Relaxed structures: GaI2

One point defect at a time was put into GaI2: Ga vacancy; Ga-on-I antisite (2-fold site); Cu interstitial. The perfect cell has 24 atoms. Its lattice was held, and the atoms relaxed.

GaI2 (C2/m), relaxed in vdW-DF3-opt2 (Quantum ESPRESSO):
{"group": "C2/m", "cell": {"a": 10.462, "b": 8.746, "c": 5.379, "beta": 99.22}, "sites": [["Ga", "4i", 0.0692, 0, 0.3379], ["I", "4g", 0, 0.2271, 0], ["I", "4i", 0.1862, 0.5, 0.5304]]}

A neutral Ga vacancy in GaI2 (C2/m), 24-atom cell, spin-polarized, relaxed in rVV10 (our DFT code):
23
Lattice="-0.8632 8.5663 5.4186 -0.8632 -8.5663 5.4186 10.4984 0 -0.0156" pbc="T T T"
I 7.806 0 2.059
I 1.479 -4.197 2.846
I 1.479 4.197 2.846
I 1.669 0 3.061
Ga 3.926 -4.552 3.538
Ga 3.926 4.552 3.538
Ga 9.704 0 3.775
I 4.644 -2.295 5.086
I 4.644 2.295 5.086
I -0.537 -6.458 5.292
I -0.537 6.458 5.292
I 9.326 -2.005 5.534
I 9.326 2.005 5.534
I 4.048 -6.266 5.664
I 4.048 6.266 5.664
Ga 4.815 -4.02 7.188
Ga 4.815 4.02 7.188
Ga -0.549 0 7.422
I 2.05 0 7.739
I 7.25 -4.341 7.899
I 7.25 4.341 7.899
I 5.9 0 8.485
Ga 8.345 0 9.389

A neutral Ga-on-I antisite (2-fold site) in GaI2 (C2/m), 24-atom cell, relaxed in rVV10 (our DFT code):
24
Lattice="-0.8632 8.5663 5.4186 -0.8632 -8.5663 5.4186 10.4984 0 -0.0156" pbc="T T T"
Ga 0.782 -0.319 1.708
I 3.436 -0.385 1.788
I 7.206 -0.064 2.575
I 1.38 3.935 2.702
I 1.594 -4.155 2.914
Ga 3.675 4.825 3.517
Ga 4.119 -3.91 3.576
Ga 9.603 -0.176 3.557
I -0.863 -6.862 5.419
I 4.386 -5.956 5.411
I -0.863 -2.166 5.419
I 4.386 -1.832 5.411
I -0.863 1.857 5.419
I 4.386 2.815 5.411
I -0.863 6.265 5.419
Ga 4.386 6.377 5.411
Ga 4.653 -3.91 7.246
Ga -0.832 -0.176 7.264
Ga 5.096 4.825 7.305
I 7.178 -4.155 7.908
I 7.392 3.935 8.12
I 1.566 -0.064 8.246
I 5.336 -0.385 9.034
Ga 7.99 -0.319 9.113

A neutral Cu interstitial in GaI2 (C2/m), 24-atom cell, relaxed in rVV10 (our DFT code):
25
Lattice="-0.8632 8.5663 5.4186 -0.8632 -8.5663 5.4186 10.4984 0 -0.0156" pbc="T T T"
Ga 0.524 -0.094 1.753
I 3.022 -0.264 2.39
I 7.023 0.17 2.53
I 1.362 4.624 3.243
Ga 3.968 -4.51 3.562
Ga 9.457 -0.111 3.624
Ga 3.885 4.481 3.584
I 4.325 2.13 5.141
I 4.623 -2.315 5.176
I -0.556 1.908 5.298
I 9.246 6.705 5.331
I 9.337 -2.151 5.354
I 3.865 -6.22 5.636
Cu 6.846 7.735 5.627
I 4.599 6.072 5.693
I -0.553 -6.344 5.781
Ga 4.719 -4.106 7.213
Ga 4.881 3.716 7.269
Ga -0.386 -0.156 7.39
I 7.43 3.899 7.823
I 7.129 -4.35 8.03
I 2.211 -0.176 8.041
I 0.734 4.383 8.053
I 5.493 0.259 8.655
Ga 8.164 0.974 8.76

A neutral Cu interstitial in GaI2 (C2/m), 24-atom cell, relaxed in vdW-DF3-opt2 (Quantum ESPRESSO):
25
Lattice="-0.8569 8.7463 5.3107 -0.8569 -8.7463 5.3107 10.4622 0 -0.0089" pbc="T T T"
Ga 0.543 -0.132 1.707
I 3.028 -0.325 2.257
I 7.04 0.187 2.462
I 1.401 4.751 3.212
Ga 3.954 -4.588 3.486
Ga 3.895 4.573 3.528
Ga 9.446 -0.122 3.551
I 4.311 2.242 5.037
I 4.581 -2.421 5.071
I -0.524 1.922 5.153
I 9.206 6.885 5.2
I 9.281 -2.096 5.301
I 3.875 -6.303 5.529
Cu 6.857 7.934 5.498
I 4.699 6.154 5.591
I -0.564 -6.562 5.695
Ga 4.712 -4.211 7.072
Ga 4.875 3.833 7.127
Ga -0.417 -0.058 7.255
I 7.394 3.885 7.715
I 7.105 -4.462 7.854
I 2.141 -0.16 7.933
I 0.743 4.469 7.898
I 5.41 0.247 8.49
Ga 8.061 0.957 8.613
